Relaxed point defects in PrRh2Zn4 (I4/mmm)

Each is one defect in a periodic cell, named by the atoms that it adds and removes. Nearby atoms may have rearranged, and its site needn't be the most stable one. Unless it was free, the lattice is the bulk crystal's, which may come from another functional.

One Zn vacancy (Pr8Rh16Zn31), relaxed in r2SCAN:
55
Lattice="-6.4546 6.4546 -5.4111 6.4546 6.4546 -5.4111 6.4546 -6.4546 -5.4111" pbc="T T T"
Zn 5.244 5.244 -13.639
Zn 7.663 5.237 -13.538
Zn 5.237 7.663 -13.538
Rh 6.426 3.229 -12.164
Rh 3.229 6.426 -12.164
Pr 6.253 0.219 -10.822
Pr 0.707 0.707 -10.822
Zn 3.862 1.931 -10.822
Zn 10.955 1.914 -10.822
Zn 8.47 2.001 -10.822
Zn 1.931 3.862 -10.822
Zn 4.368 4.368 -10.822
Zn 8.443 4.456 -10.822
Pr 0.219 6.253 -10.822
Pr 6.359 6.359 -10.822
Zn 4.456 8.443 -10.822
Zn 2.001 8.47 -10.822
Zn 1.914 10.955 -10.822
Rh 9.679 0.037 -9.467
Rh 6.426 3.229 -9.48
Rh 3.229 6.426 -9.48
Rh 0.037 9.679 -9.467
Rh 3.266 -0.105 -9.406
Rh -0.105 3.266 -9.406
Zn 7.705 -1.214 -8.228
Zn -1.214 7.705 -8.228
Pr 3.241 -3.214 -8.117
Zn 5.257 -1.198 -8.117
Zn 7.69 1.236 -8.117
Pr -3.214 3.241 -8.117
Pr 3.25 3.25 -8.076
Zn 7.663 5.237 -8.106
Zn -1.198 5.257 -8.117
Zn 1.236 7.69 -8.117
Zn 5.237 7.663 -8.106
Zn 5.241 1.25 -8.005
Zn 1.25 5.241 -8.005
Zn 5.244 5.244 -8.005
Zn 1.246 1.246 -7.882
Rh 6.35 -3.188 -6.827
Rh 3.251 -0.022 -6.752
Rh 6.491 3.224 -6.766
Rh -0.022 3.251 -6.752
Rh -3.188 6.35 -6.827
Rh 3.224 6.491 -6.766
Zn 4.447 -2.01 -5.411
Zn 1.996 1.996 -5.411
Zn 4.561 1.985 -5.411
Zn -2.01 4.447 -5.411
Zn 1.985 4.561 -5.411
Zn 4.711 4.711 -5.411
Rh 3.251 -0.022 -4.07
Rh -0.022 3.251 -4.07
Zn 1.246 1.246 -2.94
Pr 3.25 3.25 -2.747
